Relaxed structures: ZrTa3B4

In ZrTa3B4, every Ta atom was replaced by Ti, V or Mo. Each began in the structure of ZrTa3B4, and the atoms and the lattice relaxed within its symmetry.

ZrTa3B4 (Pmm2), relaxed in PBEsol:
{"group": "Pmm2", "cell": {"a": 3.159, "b": 3.309, "c": 8.861}, "sites": [["B", "1a", 0, 0, 0.2988], ["B", "1b", 0, 0.5, 0.7873], ["B", "1c", 0.5, 0, 0.4156], ["B", "1d", 0.5, 0.5, 0.8981], ["Ta", "1b", 0, 0.5, 0.4993], ["Ta", "1c", 0.5, 0, 0.7039], ["Ta", "1d", 0.5, 0.5, 0.2162], ["Zr", "1a", 0, 0, 0]]}

ZrTi3B4 (Pmm2), relaxed in PBEsol:
{"group": "Pmm2", "cell": {"a": 3.078, "b": 3.318, "c": 8.717}, "sites": [["B", "1a", 0, 0, 0.3041], ["B", "1b", 0, 0.5, 0.7831], ["B", "1c", 0.5, 0, 0.4178], ["B", "1d", 0.5, 0.5, 0.8902], ["Ti", "1b", 0, 0.5, 0.4982], ["Ti", "1c", 0.5, 0, 0.702], ["Ti", "1d", 0.5, 0.5, 0.2247], ["Zr", "1a", 0, 0, 0.9992]]}

ZrV3B4 (Pmm2), relaxed in PBEsol:
{"group": "Pmm2", "cell": {"a": 3.014, "b": 3.111, "c": 8.509}, "sites": [["B", "1a", 0, 0, 0.3062], ["B", "1b", 0, 0.5, 0.774], ["B", "1c", 0.5, 0, 0.4237], ["B", "1d", 0.5, 0.5, 0.8789], ["V", "1b", 0, 0.5, 0.5014], ["V", "1c", 0.5, 0, 0.696], ["V", "1d", 0.5, 0.5, 0.2332], ["Zr", "1a", 0, 0, 0.0056]]}

ZrMo3B4 (Pmm2), relaxed in PBEsol:
{"group": "Pmm2", "cell": {"a": 3.106, "b": 3.202, "c": 8.709}, "sites": [["B", "1a", 0, 0, 0.3006], ["B", "1b", 0, 0.5, 0.7851], ["B", "1c", 0.5, 0, 0.4176], ["B", "1d", 0.5, 0.5, 0.8898], ["Mo", "1b", 0, 0.5, 0.5008], ["Mo", "1c", 0.5, 0, 0.7002], ["Mo", "1d", 0.5, 0.5, 0.2241], ["Zr", "1a", 0, 0, 0.001]]}

ZrV3B4 (Pmm2), held on the lattice of ZrTa3B4, relaxed in r2SCAN:
{"group": "Pmm2", "cell": {"a": 3.17, "b": 3.325, "c": 8.922}, "sites": [["B", "1a", 0, 0, 0.3103], ["B", "1b", 0, 0.5, 0.7737], ["B", "1c", 0.5, 0, 0.4247], ["B", "1d", 0.5, 0.5, 0.8712], ["V", "1b", 0, 0.5, 0.4984], ["V", "1c", 0.5, 0, 0.6971], ["V", "1d", 0.5, 0.5, 0.2428], ["Zr", "1a", 0, 0, 0.001]]}

ZrV3B4 (Pmm2), held on the lattice of ZrTa3B4, relaxed in PBEsol:
{"group": "Pmm2", "cell": {"a": 3.159, "b": 3.309, "c": 8.861}, "sites": [["B", "1a", 0, 0, 0.3096], ["B", "1b", 0, 0.5, 0.7741], ["B", "1c", 0.5, 0, 0.4241], ["B", "1d", 0.5, 0.5, 0.8735], ["V", "1b", 0, 0.5, 0.4987], ["V", "1c", 0.5, 0, 0.6976], ["V", "1d", 0.5, 0.5, 0.241], ["Zr", "1a", 0, 0, 0.0006]]}
